Relaxed structures: I4/mmm OsAl2(001) on Fm-3m SrO(100)

5 cells of OsAl2(001) on 4 of SrO(100), with [120] along [011]; the film is strained by +3.4% and +3.4% in the plane and −2.0% along its normal. The learned potential PET-MAD placed the film on the substrate, for up to three pairs of terminations. DFT then relaxed up to 6 Å on each side of the interface, with the rest of the substrate held and the rest of the film rigid, and the same atoms of each slab alone.

The interface (60 Al, 28 O, 30 Os and 28 Sr atoms), relaxed in r2SCAN+rVV10:
146
Lattice="7.2816 0 0 0 7.2816 0 0 0 56" pbc="T T F"
Sr 0 0 7.521
Sr 3.64 0 7.521
Sr 0 3.641 7.521
Sr 3.64 3.641 7.521
O 1.819 1.816 7.592
O 5.46 1.816 7.592
O 1.819 5.457 7.592
O 5.46 5.457 7.592
O 3.639 0.001 10.072
O 7.28 0.001 10.072
Sr 1.821 1.822 10.071
Sr 5.462 1.822 10.071
O 3.639 3.642 10.072
O 7.28 3.642 10.072
Sr 1.821 5.463 10.071
Sr 5.462 5.463 10.071
Sr 0 0 12.652
Sr 3.641 0 12.652
O 1.82 1.82 12.652
O 5.461 1.82 12.652
Sr 0 3.641 12.652
Sr 3.641 3.641 12.652
O 1.82 5.461 12.652
O 5.461 5.461 12.652
O 0 0 15.227
O 3.641 0 15.227
Sr 1.82 1.82 15.227
Sr 5.461 1.82 15.227
O 0 3.641 15.227
O 3.641 3.641 15.227
Sr 1.82 5.461 15.227
Sr 5.461 5.461 15.227
Sr 0 0 17.801
Sr 3.641 0 17.801
O 1.82 1.82 17.801
O 5.461 1.82 17.801
Sr 0 3.641 17.801
Sr 3.641 3.641 17.801
O 1.82 5.461 17.801
O 5.461 5.461 17.801
Sr 1.797 1.829 20.34
Sr 5.488 1.813 20.338
Sr 1.801 5.468 20.349
Sr 5.485 5.454 20.348
O 0.011 3.695 20.385
O 3.651 3.717 20.395
O 3.635 7.206 20.396
O 7.275 7.228 20.385
O 5.406 1.767 22.676
O 1.884 1.877 22.679
Sr 3.483 0.124 22.947
Sr 3.806 3.522 22.943
Sr 7.111 0.096 23.128
Sr 0.171 3.537 23.14
O 5.605 5.191 23.554
O 1.694 5.736 23.557
Al 5.609 5.166 25.389
Al 1.696 5.76 25.392
Al 0.032 1.82 25.812
Al 4.413 0.426 25.86
Al 2.921 3.226 25.866
Os 0.756 3.992 27.028
Os 6.579 6.934 27.019
Os 2.224 1.073 27.106
Os 5.118 2.578 27.099
Os 3.664 5.466 27.07
Al 5.872 4.752 28.251
Al 1.461 6.18 28.253
Al 4.425 0.372 28.388
Al 0.027 1.822 28.37
Al 2.912 3.277 28.391
Al 2.206 1.063 29.74
Al 5.131 2.586 29.739
Al 0.734 4.036 29.738
Al 3.667 5.466 29.734
Al 6.601 6.893 29.738
Os 4.396 0.368 31.072
Os 0.027 1.824 31.072
Os 2.94 3.28 31.072
Os 5.852 4.737 31.072
Os 1.484 6.193 31.072
Al 2.211 1.096 32.397
Al 5.123 2.552 32.397
Al 0.754 4.008 32.397
Al 3.667 5.465 32.397
Al 6.579 6.921 32.397
Al 4.395 0.368 33.803
Al 0.026 1.824 33.803
Al 2.939 3.281 33.803
Al 5.852 4.737 33.803
Al 1.483 6.193 33.803
Os 2.212 1.096 35.131
Os 5.124 2.552 35.131
Os 0.755 4.009 35.131
Os 3.668 5.465 35.131
Os 6.581 6.921 35.131
Al 4.395 0.368 36.456
Al 0.026 1.824 36.456
Al 2.939 3.28 36.456
Al 5.851 4.737 36.456
Al 1.482 6.193 36.456
Al 2.211 1.096 37.862
Al 5.123 2.552 37.862
Al 0.754 4.009 37.862
Al 3.667 5.465 37.862
Al 6.58 6.921 37.862
Os 4.396 0.368 39.19
Os 0.027 1.824 39.19
Os 2.94 3.28 39.19
Os 5.852 4.737 39.19
Os 1.484 6.193 39.19
Al 2.211 1.096 40.515
Al 5.123 2.552 40.515
Al 0.754 4.008 40.515
Al 3.667 5.465 40.515
Al 6.579 6.921 40.515
Al 4.395 0.368 41.921
Al 0.026 1.824 41.921
Al 2.939 3.281 41.921
Al 5.852 4.737 41.921
Al 1.483 6.193 41.921
Os 2.212 1.096 43.248
Os 5.124 2.552 43.248
Os 0.755 4.009 43.248
Os 3.668 5.465 43.248
Os 6.581 6.921 43.248
Al 4.395 0.368 44.545
Al 0.026 1.825 44.545
Al 2.939 3.281 44.545
Al 5.851 4.737 44.545
Al 1.482 6.194 44.545
Al 2.213 1.098 45.952
Al 5.126 2.555 45.952
Al 0.757 4.011 45.952
Al 3.669 5.467 45.952
Al 6.582 6.924 45.952
Os 4.398 0.369 47.274
Os 0.029 1.825 47.274
Os 2.942 3.281 47.274
Os 5.854 4.737 47.274
Os 1.485 6.194 47.274
Al 2.212 1.099 48.524
Al 5.124 2.555 48.524
Al 0.755 4.011 48.524
Al 3.668 5.468 48.524
Al 6.58 6.924 48.524

The strained slab of I4/mmm OsAl2(001) alone (60 Al and 30 Os atoms), relaxed in r2SCAN+rVV10:
90
Lattice="7.2816 0 0 0 7.2816 0 0 0 35.84" pbc="T T F"
Al 4.404 0.371 6.513
Al 0.036 1.827 6.513
Al 2.948 3.283 6.513
Al 5.861 4.74 6.513
Al 1.492 6.196 6.513
Os 2.22 1.099 7.794
Os 5.133 2.555 7.794
Os 0.764 4.011 7.794
Os 3.676 5.468 7.794
Os 6.589 6.924 7.794
Al 4.405 0.371 9.121
Al 0.035 1.827 9.121
Al 2.948 3.283 9.121
Al 5.861 4.74 9.121
Al 1.492 6.196 9.121
Al 2.22 1.099 10.511
Al 5.133 2.555 10.511
Al 0.764 4.011 10.511
Al 3.676 5.468 10.511
Al 6.589 6.924 10.511
Os 4.405 0.371 11.831
Os 0.036 1.827 11.831
Os 2.948 3.283 11.831
Os 5.861 4.739 11.831
Os 1.492 6.196 11.831
Al 2.219 1.098 13.156
Al 5.132 2.555 13.156
Al 0.763 4.011 13.156
Al 3.675 5.467 13.156
Al 6.588 6.924 13.156
Al 4.404 0.371 14.563
Al 0.035 1.827 14.563
Al 2.947 3.283 14.563
Al 5.86 4.74 14.563
Al 1.491 6.196 14.563
Os 2.22 1.099 15.89
Os 5.133 2.555 15.89
Os 0.764 4.011 15.89
Os 3.676 5.468 15.89
Os 6.589 6.924 15.89
Al 4.404 0.37 17.215
Al 0.035 1.827 17.215
Al 2.947 3.283 17.215
Al 5.86 4.739 17.215
Al 1.491 6.196 17.215
Al 2.219 1.099 18.622
Al 5.132 2.555 18.622
Al 0.763 4.011 18.622
Al 3.676 5.468 18.622
Al 6.588 6.924 18.622
Os 4.405 0.371 19.949
Os 0.036 1.827 19.949
Os 2.948 3.283 19.949
Os 5.861 4.739 19.949
Os 1.492 6.196 19.949
Al 2.219 1.098 21.274
Al 5.132 2.555 21.274
Al 0.763 4.011 21.274
Al 3.675 5.467 21.274
Al 6.588 6.924 21.274
Al 4.404 0.371 22.681
Al 0.035 1.827 22.681
Al 2.947 3.283 22.681
Al 5.86 4.74 22.681
Al 1.491 6.196 22.681
Os 2.22 1.099 24.008
Os 5.133 2.555 24.008
Os 0.764 4.011 24.008
Os 3.676 5.468 24.008
Os 6.589 6.924 24.008
Al 4.404 0.371 25.305
Al 0.035 1.827 25.305
Al 2.947 3.284 25.305
Al 5.86 4.74 25.305
Al 1.491 6.196 25.305
Al 2.222 1.101 26.712
Al 5.134 2.557 26.712
Al 0.765 4.014 26.712
Al 3.678 5.47 26.712
Al 6.591 6.926 26.712
Os 4.406 0.371 28.033
Os 0.037 1.828 28.033
Os 2.95 3.284 28.033
Os 5.863 4.74 28.033
Os 1.494 6.197 28.033
Al 2.22 1.101 29.283
Al 5.133 2.558 29.283
Al 0.764 4.014 29.283
Al 3.676 5.47 29.283
Al 6.589 6.926 29.283
